Relaxed structures: Pm-3m ZrRh3(111) on Fm-3m Au(111)

1 cell of ZrRh3(111) on 4 of Au(111), with [1-10] along [10-1]; the film is strained by +4.8% and +4.8% in the plane and −2.8% along its normal. The learned potential PET-MAD placed the film on the substrate, for up to three pairs of terminations. DFT then relaxed up to 6 Å on each side of the interface, with the rest of the substrate held and the rest of the film rigid, and the same atoms of each slab alone.

The interface (20 Au, 18 Rh and 6 Zr atoms), relaxed in r2SCAN+rVV10:
44
Lattice="5.8147 0 0 -2.9074 5.0357 0 0 0 35.84" pbc="T T F"
Au 0.001 1.676 6.55
Au 2.909 1.676 6.55
Au -1.452 4.194 6.55
Au 1.455 4.194 6.55
Au 1.454 2.514 8.978
Au 4.361 2.514 8.978
Au 0 5.032 8.978
Au 2.908 5.032 8.978
Au 1.454 0.839 11.349
Au 4.361 0.839 11.349
Au 0 3.357 11.349
Au 2.907 3.357 11.349
Au 0.01 1.673 13.71
Au 2.924 1.671 13.712
Au -1.445 4.193 13.685
Au 1.466 4.194 13.709
Au 1.481 2.506 16.044
Au -1.426 2.513 16.094
Au -2.876 5.021 16.095
Au 0.021 5.019 16.094
Rh 1.473 0.869 18.348
Rh 0.056 3.329 18.346
Rh 2.895 3.332 18.349
Zr 4.384 0.829 18.483
Rh 0.015 1.683 20.542
Rh 2.926 1.672 20.542
Zr -1.446 4.197 20.48
Rh 1.462 4.187 20.542
Rh -1.444 2.534 22.721
Rh -2.893 5.032 22.722
Rh -0.005 5.026 22.721
Zr 1.463 2.517 22.755
Rh 1.459 0.84 24.92
Zr 4.366 0.841 24.921
Rh 0.004 3.36 24.921
Rh 2.913 3.359 24.922
Rh 0.016 1.689 27.128
Rh 2.898 1.688 27.126
Zr -1.455 4.199 27.13
Rh 1.458 4.184 27.127
Rh -1.449 2.534 29.25
Zr 1.462 2.518 29.19
Rh -2.886 5.031 29.251
Rh -0.009 5.031 29.25

The strained slab of Pm-3m ZrRh3(111) alone (18 Rh and 6 Zr atoms), relaxed in r2SCAN+rVV10:
24
Lattice="5.8147 0 0 -2.9074 5.0357 0 0 0 24" pbc="T T F"
Rh 1.463 0.82 6.575
Zr 4.368 0.842 6.645
Rh 0.003 3.361 6.57
Rh 2.933 3.366 6.575
Rh -0.011 1.669 8.691
Rh 2.932 1.67 8.691
Zr -1.442 4.195 8.684
Rh 1.461 4.22 8.691
Rh 2.922 0.006 10.891
Rh -1.447 2.51 10.891
Zr 1.465 2.517 10.932
Rh -2.895 5.034 10.89
Rh 1.459 0.841 13.089
Zr 4.366 0.842 13.09
Rh 0.004 3.361 13.089
Rh 2.913 3.36 13.091
Rh 0.017 1.69 15.297
Rh 2.898 1.689 15.295
Zr -1.455 4.2 15.299
Rh 1.458 4.185 15.296
Rh -1.449 2.535 17.419
Zr 1.462 2.519 17.359
Rh -2.885 5.031 17.42
Rh -0.009 5.032 17.419
